Relaxed surfaces of Ta14Hf4Re16Bi4Li (Amm2)

Miller indices refer to the conventional cell with roughly a = 4.5 Å, b = 4.5 Å, c = 69.7 Å. A slab's termination, or an adsorbate's site, needn't be the most stable one. Unless it was free, the lattice is the bulk crystal's, which may come from another functional.

A (001) slab (8 Bi, 8 Hf, 2 Li, 32 Re and 28 Ta atoms), relaxed in r2SCAN with the first 68 atoms held:
78
Lattice="6.4016 0 0 0.0012 6.4016 0 0 0 50.0738" pbc="T T F"
Hf 1.601 1.6 12.63
Hf 4.801 1.6 12.623
Hf 1.601 4.801 12.623
Hf 4.802 4.801 12.63
Re 0 0 14.283
Re 3.201 0 14.283
Re 0.001 3.201 14.283
Re 3.201 3.201 14.283
Ta 1.601 1.6 15.841
Ta 4.801 1.6 15.84
Ta 1.601 4.801 15.84
Ta 4.802 4.801 15.841
Re 0 0 17.456
Re 3.201 0 17.456
Re 0.001 3.201 17.456
Re 3.201 3.201 17.456
Ta 1.601 1.6 19.021
Ta 4.801 1.6 19.021
Ta 1.601 4.801 19.021
Ta 4.802 4.801 19.021
Re 0 0 20.622
Re 3.201 0 20.621
Re 0.001 3.201 20.621
Re 3.201 3.201 20.622
Ta 1.601 1.6 22.204
Ta 4.801 1.6 22.204
Ta 1.601 4.801 22.204
Ta 4.802 4.801 22.204
Re 0 0 23.8
Re 3.201 0 23.8
Re 0.001 3.201 23.8
Re 3.201 3.201 23.8
Ta 1.601 1.6 25.387
Ta 4.801 1.6 25.387
Ta 1.601 4.801 25.387
Ta 4.802 4.801 25.387
Re 0 0 26.975
Re 3.201 0 26.975
Re 0.001 3.201 26.975
Re 3.201 3.201 26.975
Ta 1.601 1.6 28.57
Ta 4.801 1.6 28.57
Ta 1.601 4.801 28.57
Ta 4.802 4.801 28.57
Re 0 0 30.154
Re 3.201 0 30.154
Re 0.001 3.201 30.154
Re 3.201 3.201 30.154
Ta 1.601 1.6 31.754
Ta 4.801 1.6 31.754
Ta 1.601 4.801 31.754
Ta 4.802 4.801 31.754
Re 0 0 33.319
Re 3.201 0 33.319
Re 0.001 3.201 33.319
Re 3.201 3.201 33.319
Ta 1.601 1.6 34.936
Ta 4.801 1.6 34.936
Ta 1.601 4.801 34.936
Ta 4.802 4.801 34.936
Re 0 0 36.492
Re 3.201 0 36.49
Re 0.001 3.201 36.49
Re 3.201 3.201 36.492
Hf 4.801 1.6 38.149
Hf 1.601 4.801 38.149
Hf 1.601 1.6 38.153
Hf 4.802 4.801 38.153
Li 1.601 1.6 8.507
Bi 3.204 3.204 10.295
Bi 6.397 3.205 10.295
Bi 3.207 6.397 10.295
Bi 6.4 6.398 10.295
Bi 0.004 3.205 40.482
Bi 3.197 3.205 40.483
Bi 0.006 6.398 40.483
Bi 3.199 6.398 40.482
Li 4.801 1.6 42.27

A (100) slab (12 Bi, 12 Hf, 3 Li, 48 Re and 42 Ta atoms), relaxed in r2SCAN with the first 39 atoms held:
117
Lattice="4.5262 0 0 2.2631 35.0738 0 0 0 26.3176" pbc="T T F"
Re 2.263 1.583 12.027
Ta 4.526 3.178 12.027
Re 2.263 4.761 12.027
Ta 4.526 6.361 12.027
Re 2.263 7.927 12.027
Ta 4.526 9.542 12.027
Re 2.263 11.1 12.027
Hf 4.526 12.752 12.027
Bi 2.263 15.11 12.027
Li 4.526 17.181 12.027
Bi 4.526 20.016 12.027
Hf 2.263 22.307 12.027
Re 4.526 23.967 12.027
Ta 2.263 25.521 12.027
Re 4.526 27.137 12.027
Ta 2.263 28.702 12.027
Re 4.526 30.303 12.027
Ta 2.263 31.886 12.027
Re 4.526 33.481 12.027
Ta 2.263 35.069 12.027
Re 4.526 1.583 14.291
Ta 2.263 3.178 14.291
Re 4.526 4.761 14.291
Ta 2.263 6.362 14.291
Re 4.526 7.927 14.291
Ta 2.263 9.543 14.291
Re 4.526 11.1 14.291
Hf 2.263 12.763 14.291
Bi 4.526 15.11 14.291
Bi 2.263 19.933 14.291
Hf 4.526 22.307 14.291
Re 2.263 23.964 14.291
Ta 4.526 25.521 14.291
Re 2.263 27.137 14.291
Ta 4.526 28.702 14.291
Re 2.263 30.302 14.291
Ta 4.526 31.886 14.291
Re 2.263 33.481 14.291
Ta 4.526 35.069 14.291
Bi 2.263 12.127 5.135
Bi 4.526 23.083 5.065
Hf 2.263 22.632 7.364
Re 4.526 24.155 7.441
Ta 0 0.001 7.55
Re 2.263 10.97 7.469
Hf 4.526 12.523 7.455
Ta 2.263 31.928 7.549
Re 2.263 1.579 7.634
Ta 4.526 3.152 7.55
Re 2.263 4.729 7.635
Ta 4.526 6.291 7.555
Ta 4.526 9.412 7.572
Ta 2.263 25.696 7.564
Ta 2.263 28.799 7.554
Re 4.526 30.353 7.634
Re 4.526 33.499 7.633
Re 2.263 7.876 7.656
Re 4.526 27.219 7.656
Li 4.526 18.363 9.079
Bi 2.263 20.218 9.204
Bi 4.526 14.958 9.365
Re 4.526 11.03 9.738
Hf 2.263 12.722 9.706
Hf 4.526 22.364 9.667
Re 2.263 24.048 9.72
Ta 2.263 -0.001 9.763
Re 4.526 1.579 9.782
Ta 2.263 3.163 9.761
Re 4.526 4.739 9.782
Ta 2.263 6.321 9.765
Re 4.526 7.887 9.787
Ta 2.263 9.477 9.79
Ta 4.526 25.6 9.79
Re 2.263 27.19 9.79
Ta 4.526 28.755 9.768
Re 2.263 30.335 9.783
Ta 4.526 31.911 9.762
Re 2.263 33.493 9.782
Re 2.263 1.575 16.536
Re 2.263 4.734 16.535
Re 2.263 7.881 16.529
Ta 4.526 9.471 16.527
Ta 2.263 25.595 16.529
Re 4.526 27.183 16.531
Re 4.526 30.329 16.535
Re 4.526 33.488 16.536
Ta 4.526 3.158 16.556
Ta 4.526 6.315 16.551
Re 2.263 11.024 16.587
Hf 4.526 12.713 16.627
Hf 2.263 22.37 16.624
Re 4.526 24.044 16.583
Ta 2.263 28.749 16.552
Ta 2.263 31.905 16.556
Ta 2.263 35.068 16.555
Li 4.526 17.067 16.689
Bi 4.526 20.162 16.933
Bi 2.263 14.907 17.048
Re 4.526 1.572 18.684
Re 4.526 4.72 18.683
Re 4.526 7.861 18.662
Ta 2.263 9.391 18.749
Ta 4.526 25.667 18.75
Re 2.263 27.198 18.663
Re 2.263 30.341 18.683
Re 2.263 33.491 18.684
Ta 2.263 3.144 18.768
Ta 2.263 6.279 18.762
Ta 4.526 28.782 18.764
Ta 4.526 31.919 18.768
Ta 4.526 35.069 18.768
Re 4.526 10.94 18.86
Hf 2.263 12.477 18.907
Hf 4.526 22.567 18.884
Re 2.263 24.111 18.858
Bi 4.526 12.052 21.217
Bi 2.263 22.946 21.193

A (011) slab (20 Bi, 20 Hf, 5 Li, 80 Re and 70 Ta atoms), relaxed in r2SCAN with the first 39 atoms held:
195
Lattice="4.527 0 0 0 35.1467 0 0 0 37.2734" pbc="T T F"
Bi 2.264 15.984 16.534
Hf 0 13.615 16.686
Re 2.264 11.961 16.793
Ta 0 10.407 16.893
Re 2.264 8.795 16.997
Ta 0 7.233 17.098
Re 2.264 5.636 17.201
Ta 0 4.056 17.303
Re 2.264 2.464 17.406
Ta 0 0.88 17.508
Re 2.264 34.442 17.61
Ta 0 32.85 17.713
Re 2.264 31.27 17.815
Ta 0 29.673 17.918
Re 2.264 28.111 18.019
Ta 0 26.499 18.123
Re 2.264 24.945 18.223
Hf 0 23.295 18.33
Bi 2.264 20.942 18.481
Li 0 18.876 18.615
Bi 0 16.047 18.797
Hf 2.264 13.761 18.945
Re 0 12.104 19.052
Ta 2.264 10.553 19.152
Re 0 8.94 19.256
Ta 2.264 7.379 19.357
Re 0 5.781 19.46
Ta 2.264 4.202 19.562
Re 0 2.61 19.664
Ta 2.264 1.025 19.767
Re 0 34.588 19.869
Ta 2.264 32.996 19.971
Re 0 31.416 20.073
Ta 2.264 29.818 20.176
Re 0 28.257 20.277
Ta 2.264 26.644 20.381
Re 0 25.09 20.482
Hf 2.264 23.43 20.589
Bi 0 21.088 20.74
Bi 2.264 11.925 5.171
Bi 2.264 23.432 6.727
Hf 0 12.593 7.421
Re 2.264 11.081 7.642
Ta 0 9.57 7.926
Re 2.264 8.075 8.143
Ta 0 6.508 8.164
Re 2.264 4.975 8.341
Ta 0 3.411 8.37
Re 2.264 1.861 8.545
Ta 0 0.291 8.57
Re 2.264 33.877 8.748
Ta 0 32.315 8.773
Re 2.264 30.758 8.946
Bi 0 15.133 9.029
Ta 0 29.211 8.97
Hf 0 23.054 9.066
Re 2.264 24.594 9.06
Ta 0 26.135 9.133
Re 2.264 27.652 9.151
Hf 2.264 13.014 9.665
Re 0 11.394 9.921
Ta 2.264 9.848 10.143
Re 0 8.274 10.273
Ta 2.264 6.712 10.375
Re 0 5.145 10.49
Ta 2.264 3.576 10.578
Li 0 17.59 10.642
Re 0 2.005 10.692
Ta 2.264 0.435 10.78
Bi 0 20.684 10.94
Re 0 34.014 10.895
Ta 2.264 32.439 10.982
Re 0 30.872 11.097
Ta 2.264 29.3 11.184
Hf 2.264 22.925 11.314
Re 0 27.738 11.288
Re 0 24.598 11.35
Ta 2.264 26.158 11.364
Bi 2.264 15.529 11.63
Hf 0 13.311 12.04
Re 2.264 11.668 12.206
Ta 0 10.109 12.388
Re 2.264 8.491 12.503
Ta 0 6.919 12.631
Re 2.264 5.327 12.735
Ta 0 3.746 12.839
Re 2.264 2.163 12.937
Ta 0 0.584 13.041
Re 2.264 34.151 13.141
Ta 0 32.568 13.247
Re 2.264 30.987 13.347
Ta 0 29.394 13.448
Re 2.264 27.818 13.526
Bi 2.264 20.728 13.587
Re 2.264 24.627 13.643
Ta 0 26.198 13.621
Hf 0 22.966 13.675
Li 0 18.749 13.801
Bi 0 15.779 14.101
Hf 2.264 13.487 14.378
Re 0 11.834 14.5
Ta 2.264 10.279 14.632
Re 0 8.656 14.744
Ta 2.264 7.089 14.863
Re 0 5.487 14.966
Ta 2.264 3.907 15.072
Re 0 2.315 15.171
Ta 2.264 0.732 15.277
Re 0 34.295 15.375
Ta 2.264 32.704 15.482
Re 0 31.122 15.58
Ta 2.264 29.521 15.683
Re 0 27.95 15.768
Re 0 24.767 15.936
Ta 2.264 26.329 15.866
Hf 2.264 23.122 16.031
Bi 0 20.81 16.059
Bi 2.264 16.251 21.229
Hf 0 13.914 21.261
Ta 0 10.717 21.414
Re 2.264 12.28 21.351
Re 2.264 9.097 21.51
Ta 0 7.525 21.592
Re 2.264 5.924 21.695
Ta 0 4.342 21.793
Re 2.264 2.751 21.9
Ta 0 1.167 21.998
Re 2.264 34.731 22.104
Ta 0 33.139 22.202
Re 2.264 31.559 22.308
Ta 0 29.957 22.41
Re 2.264 28.39 22.528
Ta 0 26.767 22.639
Re 2.264 25.208 22.765
Li 0 19.087 22.9
Hf 0 23.548 22.877
Bi 2.264 21.216 23.245
Hf 2.264 14.059 23.64
Ta 2.264 10.839 23.665
Re 0 12.405 23.651
Bi 0 16.263 23.656
Ta 2.264 7.644 23.828
Re 0 9.219 23.754
Re 0 6.051 23.929
Ta 2.264 4.471 24.028
Re 0 2.888 24.134
Ta 2.264 1.309 24.234
Re 0 34.877 24.337
Ta 2.264 33.294 24.435
Re 0 31.714 24.539
Ta 2.264 30.121 24.641
Re 0 28.549 24.767
Ta 2.264 26.929 24.879
Re 0 25.366 25.052
Hf 2.264 23.717 25.194
Bi 0 21.422 25.698
Ta 0 10.87 25.923
Re 2.264 9.289 25.994
Re 2.264 12.428 25.953
Hf 0 14.106 25.996
Ta 0 7.729 26.093
Re 2.264 6.158 26.179
Li 0 18.172 26.22
Ta 0 4.592 26.293
Re 2.264 3.019 26.381
Bi 2.264 16.291 26.43
Ta 0 1.452 26.495
Re 2.264 35.029 26.583
Ta 0 33.457 26.697
Re 2.264 31.888 26.784
Ta 0 30.32 26.898
Re 2.264 28.757 26.996
Ta 0 27.182 27.122
Re 2.264 25.632 27.335
Hf 0 24.018 27.565
Re 0 9.363 28.133
Ta 2.264 10.872 28.158
Re 0 12.407 28.245
Bi 2.264 21.877 28.156
Re 0 6.266 28.333
Ta 2.264 7.808 28.311
Hf 2.264 13.925 28.284
Re 0 3.152 28.529
Ta 2.264 4.711 28.505
Re 0 0.022 28.73
Ta 2.264 1.592 28.706
Re 0 32.053 28.932
Ta 2.264 33.617 28.905
Re 0 28.949 29.126
Ta 2.264 30.517 29.107
Ta 2.264 27.45 29.337
Re 0 25.936 29.611
Hf 2.264 24.433 29.83
Bi 0 13.515 30.606
Bi 0 25.034 32.07

A (102) slab (12 Bi, 12 Hf, 3 Li, 48 Re and 42 Ta atoms), relaxed in r2SCAN with the first 57 atoms held:
117
Lattice="4.5262 0 0 2.2631 35.3648 0 0 0 30.0969" pbc="T T F"
Re 4.526 35.196 11.886
Bi 2.263 18.32 11.99
Ta 4.526 1.413 12.09
Re 2.263 2.983 12.293
Hf 4.526 20.675 12.294
Ta 4.526 4.571 12.497
Re 2.263 22.318 12.506
Re 2.263 6.123 12.698
Ta 4.526 23.862 12.705
Ta 4.526 7.725 12.905
Re 2.263 25.465 12.912
Re 2.263 9.27 13.104
Ta 4.526 27.017 13.112
Hf 4.526 10.909 13.315
Re 2.263 28.604 13.317
Ta 4.526 30.174 13.52
Bi 2.263 13.247 13.617
Re 2.263 31.757 13.724
Li 4.526 15.301 13.882
Ta 4.526 33.331 13.927
Re 2.263 34.906 14.131
Bi 4.526 18.113 14.245
Ta 2.263 1.123 14.335
Re 4.526 2.694 14.537
Hf 2.263 20.385 14.539
Ta 2.263 4.281 14.742
Re 4.526 22.031 14.751
Re 4.526 5.833 14.943
Ta 2.263 23.573 14.95
Ta 2.263 7.436 15.149
Re 4.526 25.175 15.157
Re 4.526 8.98 15.349
Ta 2.263 26.727 15.357
Hf 2.263 10.63 15.562
Re 4.526 28.315 15.562
Ta 2.263 29.885 15.765
Bi 4.526 12.957 15.862
Re 4.526 31.467 15.969
Ta 2.263 33.041 16.172
Re 4.526 34.616 16.375
Bi 2.263 17.741 16.48
Ta 4.526 0.834 16.58
Re 2.263 2.404 16.782
Hf 4.526 20.095 16.783
Ta 4.526 3.991 16.987
Re 2.263 21.739 16.996
Re 2.263 5.543 17.188
Ta 4.526 23.283 17.195
Ta 4.526 7.145 17.394
Re 2.263 24.885 17.402
Re 2.263 8.691 17.594
Ta 4.526 26.437 17.602
Hf 4.526 10.329 17.805
Re 2.263 28.025 17.807
Ta 4.526 29.595 18.01
Bi 2.263 12.668 18.107
Re 2.263 31.177 18.214
Bi 2.263 22.407 5.451
Hf 4.526 21.65 7.643
Re 2.263 23.13 7.967
Ta 4.526 24.634 8.298
Re 2.263 26.122 8.589
Ta 4.526 27.699 8.689
Bi 4.526 11.162 8.792
Re 2.263 29.227 8.968
Ta 4.526 30.8 9.085
Bi 4.526 19.099 9.153
Re 2.263 32.348 9.367
Ta 4.526 33.925 9.482
Re 4.526 0.121 9.772
Ta 2.263 1.698 9.891
Hf 2.263 21.075 9.931
Re 4.526 3.262 10.181
Re 4.526 22.691 10.22
Ta 2.263 4.829 10.3
Ta 2.263 24.233 10.496
Re 4.526 6.406 10.598
Ta 2.263 7.954 10.731
Re 4.526 25.805 10.7
Li 4.526 16.946 10.822
Re 4.526 9.548 10.852
Ta 2.263 27.366 10.881
Hf 2.263 11.096 11.104
Re 4.526 28.928 11.097
Ta 2.263 30.497 11.277
Re 4.526 32.062 11.498
Ta 2.263 33.636 11.678
Ta 4.526 32.736 18.422
Li 4.526 17.442 18.564
Re 2.263 34.309 18.602
Ta 2.263 0.507 18.822
Hf 2.263 19.871 18.95
Re 4.526 2.079 19.001
Ta 2.263 3.636 19.216
Re 4.526 21.445 19.223
Re 4.526 5.204 19.397
Ta 2.263 23.04 19.352
Re 4.526 24.598 19.502
Ta 2.263 6.767 19.607
Ta 2.263 26.173 19.799
Re 4.526 8.321 19.915
Re 4.526 27.743 19.918
Hf 2.263 9.875 20.201
Ta 2.263 29.307 20.208
Re 4.526 30.884 20.326
Ta 2.263 32.446 20.617
Re 4.526 34.022 20.732
Bi 4.526 11.693 20.785
Ta 4.526 0.203 21.015
Bi 4.526 19.421 21.025
Re 2.263 1.773 21.13
Ta 4.526 3.297 21.407
Re 2.263 4.871 21.511
Ta 4.526 6.352 21.807
Re 2.263 7.836 22.162
Hf 4.526 9.271 22.592
Bi 2.263 8.581 24.701

A (102) slab (20 Bi, 20 Hf, 5 Li, 80 Re and 70 Ta atoms), relaxed in r2SCAN with the first 57 atoms held:
195
Lattice="4.5262 0 0 2.2631 35.3648 0 0 0 39.0764" pbc="T T F"
Re 4.526 34.616 16.375
Bi 2.263 17.741 16.48
Ta 4.526 0.834 16.58
Re 2.263 2.404 16.782
Hf 4.526 20.095 16.783
Ta 4.526 3.991 16.987
Re 2.263 21.739 16.996
Re 2.263 5.543 17.188
Ta 4.526 23.283 17.195
Ta 4.526 7.145 17.394
Re 2.263 24.885 17.402
Re 2.263 8.691 17.594
Ta 4.526 26.437 17.602
Hf 4.526 10.329 17.805
Re 2.263 28.025 17.807
Ta 4.526 29.595 18.01
Bi 2.263 12.668 18.107
Re 2.263 31.177 18.214
Li 4.526 14.722 18.372
Ta 4.526 32.752 18.417
Re 2.263 34.326 18.62
Bi 4.526 17.533 18.735
Ta 2.263 0.544 18.824
Re 4.526 2.114 19.027
Hf 2.263 19.805 19.028
Ta 2.263 3.701 19.232
Re 4.526 21.451 19.241
Re 4.526 5.254 19.432
Ta 2.263 22.993 19.44
Ta 2.263 6.856 19.639
Re 4.526 24.596 19.647
Re 4.526 8.401 19.839
Ta 2.263 26.148 19.847
Hf 2.263 10.05 20.052
Re 4.526 27.735 20.052
Ta 2.263 29.305 20.254
Bi 4.526 12.378 20.352
Re 4.526 30.888 20.459
Ta 2.263 32.462 20.662
Re 4.526 34.037 20.865
Bi 2.263 17.161 20.969
Ta 4.526 0.254 21.069
Re 2.263 1.824 21.272
Hf 4.526 19.516 21.273
Ta 4.526 3.412 21.477
Re 2.263 21.159 21.485
Re 2.263 4.964 21.677
Ta 4.526 22.703 21.685
Ta 4.526 6.566 21.884
Re 2.263 24.306 21.892
Re 2.263 8.111 22.084
Ta 4.526 25.858 22.092
Hf 4.526 9.75 22.295
Re 2.263 27.445 22.297
Ta 4.526 29.015 22.499
Bi 2.263 12.088 22.597
Re 2.263 30.598 22.704
Bi 2.263 22.694 5.319
Hf 4.526 21.824 7.474
Re 2.263 23.282 7.87
Ta 4.526 24.753 8.279
Bi 4.526 10.708 8.512
Re 2.263 26.212 8.607
Ta 4.526 27.768 8.728
Bi 4.526 19.236 8.887
Re 2.263 29.275 9.004
Ta 4.526 30.829 9.13
Re 2.263 32.361 9.402
Ta 4.526 33.924 9.523
Hf 2.263 21.197 9.719
Re 4.526 0.106 9.797
Ta 2.263 1.666 9.92
Re 4.526 22.765 10.127
Re 4.526 3.212 10.194
Ta 2.263 4.757 10.321
Ta 2.263 24.295 10.476
Re 4.526 6.305 10.609
Ta 2.263 7.821 10.704
Re 4.526 9.367 10.748
Re 4.526 25.852 10.719
Li 4.526 17.179 10.75
Hf 2.263 10.895 10.859
Ta 2.263 27.405 10.926
Re 4.526 28.957 11.141
Ta 2.263 30.518 11.327
Re 4.526 32.076 11.537
Bi 2.263 18.643 11.647
Ta 2.263 33.637 11.72
Re 4.526 35.193 11.93
Ta 4.526 1.395 12.115
Hf 4.526 20.725 12.121
Re 2.263 2.952 12.33
Re 2.263 22.335 12.411
Ta 4.526 4.517 12.521
Re 2.263 6.068 12.734
Ta 4.526 23.876 12.7
Ta 4.526 7.642 12.923
Bi 2.263 13.131 12.894
Re 2.263 25.48 12.928
Re 2.263 9.198 13.029
Hf 4.526 10.876 13.134
Ta 4.526 27.043 13.163
Re 2.263 28.625 13.369
Ta 4.526 30.196 13.573
Li 4.526 14.985 13.728
Re 2.263 31.77 13.769
Ta 4.526 33.338 13.967
Bi 4.526 18.114 14.115
Re 2.263 34.907 14.162
Ta 2.263 1.115 14.364
Hf 2.263 20.389 14.485
Re 4.526 2.685 14.565
Re 4.526 22.016 14.702
Ta 2.263 4.266 14.772
Ta 2.263 23.56 14.94
Re 4.526 5.831 14.959
Ta 2.263 7.438 15.17
Re 4.526 25.167 15.156
Re 4.526 8.997 15.31
Ta 2.263 26.726 15.38
Hf 2.263 10.645 15.48
Re 4.526 28.317 15.586
Bi 4.526 12.849 15.671
Ta 2.263 29.889 15.792
Re 4.526 31.471 15.991
Ta 2.263 33.044 16.194
Ta 4.526 32.171 22.885
Re 2.263 33.744 23.089
Li 4.526 14.128 23.323
Ta 4.526 35.326 23.287
Bi 4.526 17.019 23.428
Re 4.526 1.531 23.493
Hf 2.263 19.206 23.601
Ta 2.263 3.122 23.697
Re 4.526 20.867 23.768
Re 4.526 4.679 23.917
Ta 2.263 22.423 23.91
Ta 2.263 6.288 24.131
Re 4.526 24.03 24.122
Ta 2.263 25.593 24.307
Re 4.526 7.834 24.359
Re 4.526 27.172 24.515
Hf 2.263 9.474 24.572
Ta 2.263 28.741 24.716
Re 4.526 30.314 24.918
Bi 4.526 11.747 25.12
Ta 2.263 31.883 25.114
Re 4.526 33.45 25.312
Ta 2.263 35.023 25.508
Re 2.263 1.228 25.711
Ta 4.526 2.808 25.915
Hf 4.526 19.038 25.937
Re 2.263 4.368 26.143
Re 2.263 20.684 26.051
Bi 2.263 16.759 26.158
Ta 4.526 22.23 26.159
Re 2.263 23.802 26.35
Ta 4.526 5.971 26.361
Re 2.263 7.516 26.636
Ta 4.526 25.35 26.561
Re 2.263 26.912 26.752
Hf 4.526 9.124 26.885
Ta 4.526 28.467 26.967
Re 2.263 30.033 27.152
Ta 4.526 31.589 27.362
Bi 2.263 11.37 27.492
Re 2.263 33.151 27.545
Ta 4.526 34.709 27.756
Re 4.526 0.905 27.941
Li 4.526 16.697 28.094
Ta 2.263 2.458 28.155
Hf 2.263 18.987 28.22
Re 4.526 20.498 28.337
Re 4.526 4.009 28.355
Ta 2.263 22.052 28.369
Re 4.526 23.562 28.475
Ta 2.263 5.568 28.586
Ta 2.263 25.109 28.765
Re 4.526 7.098 28.907
Re 4.526 26.651 28.889
Ta 2.263 28.198 29.163
Hf 2.263 8.672 29.257
Re 4.526 29.759 29.283
Ta 2.263 31.307 29.559
Re 4.526 32.872 29.681
Bi 4.526 10.736 29.92
Ta 2.263 34.406 29.952
Re 2.263 0.598 30.076
Ta 4.526 2.114 30.352
Bi 4.526 18.823 30.422
Re 2.263 3.675 30.47
Ta 4.526 5.153 30.782
Re 2.263 6.641 31.165
Hf 4.526 8.115 31.506
Bi 2.263 7.389 33.682
